Relaxed crystal structures

CsCd (P-1), relaxed in r2SCAN+rVV10:
{"group": "P-1", "cell": {"a": 7.207, "b": 7.06, "c": 7.745, "alpha": 102.7, "beta": 103.37, "gamma": 94.47}, "sites": [["Cs", "2i", 0.1431, 0.2945, 0.1648], ["Cs", "2i", 0.2513, 0.8343, 0.5047], ["Cd", "2i", 0.3334, 0.4162, 0.768], ["Cd", "2i", 0.4274, 0.8123, 0.0271]]}

HfCd (P4/nmm), relaxed in r2SCAN+rVV10:
{"group": "P4/nmm", "origin": 2, "cell": {"a": 3.041, "c": 9.049}, "sites": [["Hf", "2c", 0.25, 0.25, 0.1201], ["Cd", "2c", 0.25, 0.25, 0.6214]]}

PdCd (P4/mmm), relaxed in r2SCAN+rVV10:
{"group": "P4/mmm", "cell": {"a": 3.019, "c": 3.657}, "sites": [["Pd", "1a", 0, 0, 0], ["Cd", "1d", 0.5, 0.5, 0.5]]}

CdTl (P4/nmm), relaxed in r2SCAN+rVV10:
{"group": "P4/nmm", "origin": 2, "cell": {"a": 3.296, "c": 9.365}, "sites": [["Cd", "2c", 0.25, 0.25, 0.1031], ["Tl", "2c", 0.25, 0.25, 0.6482]]}

CaCd (Pm-3m), relaxed in r2SCAN+rVV10:
{"group": "Pm-3m", "cell": {"a": 3.792}, "sites": [["Ca", "1a", 0, 0, 0], ["Cd", "1b", 0.5, 0.5, 0.5]]}

MgCd (Pm-3m), relaxed in r2SCAN+rVV10:
{"group": "Pm-3m", "cell": {"a": 3.452}, "sites": [["Mg", "1a", 0, 0, 0], ["Cd", "1b", 0.5, 0.5, 0.5]]}
